Relaxed point defects in GaAs (Pnma)

Each is one defect in a periodic cell, named by the atoms that it adds and removes. Nearby atoms may have rearranged, and its site needn't be the most stable one. Unless it was free, the lattice is the bulk crystal's, which may come from another functional.

As in place of one Ga atom (As49Ga47, charge +2), relaxed in r2SCAN:
96
Lattice="7.6995 -12.1718 0 -7.6995 -12.1718 0 7.6995 0 -13.6529" pbc="T T T"
Ga 10.321 -17.249 -12.998
Ga 10.306 -13.195 -13.014
Ga 2.68 -13.148 -13.032
Ga 2.68 -9.166 -13.028
Ga 10.304 -9.118 -13.015
Ga 10.321 -5.065 -12.999
As 5.125 -17.239 -12.897
As 5.166 -13.182 -12.891
As 12.823 -13.19 -12.909
As 5.165 -9.134 -12.89
As 12.821 -9.127 -12.908
As 5.125 -5.08 -12.896
As 8.972 -17.272 -10.989
As 1.257 -13.195 -11.007
As 9.001 -13.207 -10.986
As 1.256 -9.126 -11.003
As 9 -9.113 -10.986
As 8.974 -5.046 -10.988
Ga 6.413 -21.247 -10.893
Ga 6.463 -17.222 -10.891
Ga 6.496 -13.192 -10.873
Ga 6.496 -9.121 -10.872
Ga 6.464 -5.091 -10.89
Ga 6.415 -1.069 -10.894
Ga 8.929 -15.233 -9.581
As 1.173 -11.162 -9.597
Ga 8.978 -11.16 -9.616
Ga 8.93 -7.086 -9.582
As 6.394 -19.25 -9.479
Ga 1.191 -15.243 -9.522
As 6.418 -15.212 -9.479
As -1.33 -11.158 -9.513
As 6.466 -11.156 -9.495
Ga 1.189 -7.074 -9.522
As 6.418 -7.101 -9.478
As 6.396 -3.062 -9.477
As 2.561 -19.27 -7.566
As 2.564 -15.242 -7.558
As 2.61 -11.152 -7.591
As 10.326 -11.155 -7.606
As 2.564 -7.066 -7.56
As 2.562 -3.04 -7.566
Ga 5.06 -19.261 -7.454
Ga 5.077 -15.219 -7.471
Ga 5.189 -11.157 -7.477
Ga 5.077 -7.096 -7.472
Ga 5.061 -3.055 -7.453
Ga -2.563 -11.157 -7.36
Ga 2.633 -21.307 -6.187
Ga 2.589 -13.234 -6.173
Ga 10.333 -13.175 -6.187
Ga 2.588 -9.071 -6.171
Ga 2.626 -17.267 -6.145
As 5.138 -17.236 -6.062
As 5.1 -13.171 -6.085
As 5.098 -9.144 -6.085
As 5.138 -5.081 -6.061
Ga 2.626 -5.045 -6.144
As 5.149 -21.277 -6.043
As -2.55 -13.21 -6.044
As 1.269 -21.311 -4.183
As 1.279 -13.189 -4.156
As 8.969 -13.177 -4.184
As 1.278 -9.127 -4.154
As 1.286 -17.253 -4.139
Ga 6.453 -13.17 -4.05
Ga 6.453 -9.141 -4.051
As 1.284 -5.063 -4.139
Ga -1.224 -17.247 -4.044
Ga 6.474 -17.235 -4.043
Ga -1.225 -13.193 -4.027
Ga -1.226 -9.116 -4.025
Ga 1.215 -23.329 -2.786
Ga 1.21 -19.295 -2.763
Ga 1.222 -15.223 -2.759
Ga 1.234 -11.158 -2.765
Ga 1.221 -7.091 -2.759
Ga 1.21 -3.02 -2.764
As -1.3 -19.282 -2.664
As 6.399 -15.199 -2.663
As -1.274 -11.155 -2.655
As 6.405 -11.155 -2.652
As -1.293 -15.22 -2.647
As -1.294 -7.088 -2.647
As -5.111 -11.155 -0.784
As 2.534 -19.286 -0.726
As -5.164 -15.199 -0.728
As 2.559 -15.224 -0.745
As 2.562 -11.156 -0.743
As 2.558 -7.088 -0.745
Ga -2.633 -19.257 -0.648
Ga -2.636 -15.209 -0.636
Ga 5.067 -15.232 -0.647
Ga -2.592 -11.158 -0.637
Ga 5.069 -11.158 -0.642
Ga -2.637 -7.107 -0.635

One As vacancy (As47Ga48, charge +3), relaxed in r2SCAN:
95
Lattice="7.6995 -12.1718 0 -7.6995 -12.1718 0 7.6995 0 -13.6529" pbc="T T T"
Ga 10.333 -13.175 -13.068
Ga 10.343 -9.138 -13.07
Ga 10.341 -17.242 -13.009
Ga 2.577 -13.197 -13.027
Ga 2.578 -9.119 -13.025
Ga 10.344 -5.075 -13.01
As 5.148 -17.247 -12.907
As 5.114 -13.17 -12.94
As 12.83 -13.192 -12.901
As 5.116 -9.157 -12.937
As 12.839 -9.131 -12.904
As 5.146 -5.077 -12.906
Ga 6.596 -13.579 -11.16
Ga 6.605 -8.734 -11.165
As 8.999 -17.248 -11.001
As 1.268 -13.197 -11.01
As 9.009 -13.207 -10.976
As 1.269 -9.119 -11.008
As 9.018 -9.105 -10.978
As 9.002 -5.069 -11.002
Ga 6.457 -21.297 -10.887
Ga 6.501 -17.281 -10.916
Ga 6.503 -5.032 -10.919
Ga 6.455 -1.017 -10.888
Ga 1.191 -11.159 -9.66
Ga 9.374 -11.156 -9.734
Ga 1.222 -15.213 -9.61
Ga 1.221 -7.103 -9.609
As 6.424 -19.272 -9.491
Ga 8.969 -15.271 -9.548
As -1.31 -11.158 -9.5
As 6.471 -7.053 -9.453
Ga 8.973 -7.043 -9.548
As 6.425 -3.042 -9.492
As 6.466 -15.259 -9.449
As 2.604 -19.252 -7.565
As 2.551 -15.223 -7.596
As 2.455 -11.158 -7.573
As 2.554 -7.093 -7.597
As 2.602 -3.061 -7.567
Ga 5.109 -19.261 -7.47
Ga 5.029 -15.249 -7.488
As 10.243 -11.157 -7.539
Ga 5.031 -7.071 -7.495
Ga 5.107 -3.059 -7.473
Ga -2.586 -11.16 -7.448
Ga 4.85 -11.163 -7.096
Ga 2.65 -21.257 -6.167
Ga 2.637 -17.233 -6.165
Ga 2.584 -13.218 -6.193
Ga 10.347 -13.23 -6.168
Ga 2.592 -9.099 -6.192
Ga 2.638 -5.083 -6.168
As 5.151 -21.294 -6.083
As 5.152 -17.242 -6.07
As -2.55 -13.199 -6.084
As 5.154 -5.08 -6.074
As 5.151 -13.267 -6.021
As 5.158 -9.056 -6.028
As 1.316 -21.306 -4.159
As 1.301 -17.251 -4.162
As 1.298 -13.2 -4.161
As 9.012 -13.19 -4.161
As 1.301 -9.125 -4.161
As 1.298 -5.074 -4.166
Ga -1.205 -17.256 -4.058
Ga 6.492 -17.233 -4.054
Ga -1.215 -13.196 -4.069
Ga -1.212 -9.119 -4.068
Ga 6.515 -13.191 -4.009
Ga 6.517 -9.125 -4.013
Ga 1.261 -23.334 -2.774
Ga 1.249 -19.274 -2.772
Ga 1.234 -15.229 -2.771
Ga 1.239 -11.162 -2.797
Ga 1.236 -7.094 -2.773
Ga 1.248 -3.051 -2.775
As -1.274 -15.216 -2.673
As -1.265 -11.159 -2.704
As -1.272 -7.101 -2.671
As -1.261 -19.266 -2.645
As 6.438 -15.222 -2.642
As 6.444 -11.157 -2.644
As 2.577 -19.266 -0.752
As -5.124 -15.222 -0.754
As 2.565 -15.222 -0.753
As 2.573 -11.157 -0.785
As 2.57 -7.091 -0.757
Ga -2.624 -15.253 -0.679
As -5.098 -11.157 -0.748
Ga -2.593 -11.162 -0.712
Ga -2.622 -7.073 -0.675
Ga -2.615 -19.278 -0.648
Ga 5.08 -15.215 -0.645
Ga 5.092 -11.162 -0.638

Ga in place of one As atom (As47Ga49, charge -2), relaxed in r2SCAN:
96
Lattice="7.6995 -12.1718 0 -7.6995 -12.1718 0 7.6995 0 -13.6529" pbc="T T T"
Ga 10.294 -17.24 -12.972
Ga 2.634 -13.188 -12.977
Ga 2.634 -9.122 -12.979
Ga 10.294 -5.07 -12.972
As 5.11 -17.24 -12.865
As 5.137 -13.217 -12.902
Ga 10.295 -13.199 -12.928
As 12.823 -13.187 -12.875
As 5.137 -9.095 -12.903
Ga 10.294 -9.113 -12.926
As 12.822 -9.128 -12.875
As 5.109 -5.073 -12.867
As 8.959 -17.239 -10.955
As 1.282 -13.177 -10.954
As 8.946 -9.167 -10.951
As 1.282 -9.139 -10.955
As 8.958 -5.077 -10.956
Ga 6.466 -21.316 -10.859
As 8.95 -13.149 -10.95
Ga 6.466 -0.993 -10.858
Ga 6.443 -17.257 -10.83
Ga 6.386 -13.116 -10.793
Ga 6.38 -9.192 -10.792
Ga 6.442 -5.052 -10.831
Ga 1.196 -15.213 -9.569
Ga 8.884 -15.175 -9.597
Ga 1.196 -7.102 -9.569
Ga 8.882 -7.142 -9.599
As 6.383 -19.3 -9.457
As 6.376 -15.237 -9.474
Ga 1.205 -11.157 -9.525
As 6.375 -7.07 -9.474
As 6.383 -3.009 -9.458
As -1.305 -11.154 -9.449
Ga 6.257 -11.155 -9.43
Ga 8.712 -11.157 -9.441
As 2.527 -19.282 -7.555
As 2.533 -15.213 -7.551
As 10.297 -11.156 -7.57
As 2.533 -7.1 -7.551
As 2.527 -3.03 -7.554
As 2.46 -11.157 -7.465
Ga 5.004 -11.16 -7.461
Ga 5.041 -19.28 -7.438
Ga 5.061 -15.198 -7.446
Ga -2.629 -11.157 -7.414
Ga 5.061 -7.12 -7.446
Ga 5.041 -3.036 -7.437
Ga 2.607 -21.325 -6.156
Ga 2.601 -17.251 -6.167
Ga 10.307 -13.159 -6.155
Ga 2.602 -5.062 -6.167
As 5.108 -17.242 -6.058
Ga 2.574 -13.207 -6.121
Ga 2.573 -9.107 -6.122
As 5.109 -5.075 -6.058
As 5.126 -21.296 -6.023
As -2.573 -13.192 -6.023
As 5.061 -13.194 -6.009
As 5.061 -9.125 -6.009
As 1.243 -21.304 -4.143
As 1.262 -17.246 -4.145
As 1.25 -13.196 -4.098
As 8.943 -13.184 -4.142
As 1.25 -9.12 -4.098
As 1.263 -5.07 -4.144
Ga -1.252 -17.25 -4.046
Ga 6.448 -17.235 -4.047
Ga -1.25 -13.196 -4.005
Ga 6.419 -13.192 -4.026
Ga -1.25 -9.116 -4.006
Ga 6.419 -9.121 -4.027
Ga 1.181 -23.329 -2.732
Ga 1.186 -19.272 -2.744
Ga 1.192 -15.231 -2.722
Ga 1.194 -11.158 -2.705
Ga 1.193 -7.085 -2.722
Ga 1.187 -3.044 -2.743
As -1.318 -19.265 -2.628
As -1.322 -15.241 -2.635
As 6.381 -15.219 -2.628
As -1.322 -11.155 -2.624
As 6.372 -11.156 -2.629
As -1.321 -7.071 -2.635
As 2.507 -19.258 -0.725
As -5.189 -15.223 -0.725
As 2.54 -15.214 -0.715
As -5.177 -11.156 -0.719
As 2.533 -11.155 -0.686
As 2.54 -7.097 -0.714
Ga -2.652 -19.263 -0.605
Ga -2.679 -15.219 -0.637
Ga 5.047 -15.222 -0.607
Ga -2.661 -11.157 -0.601
Ga 5.038 -11.157 -0.612
Ga -2.683 -7.094 -0.64
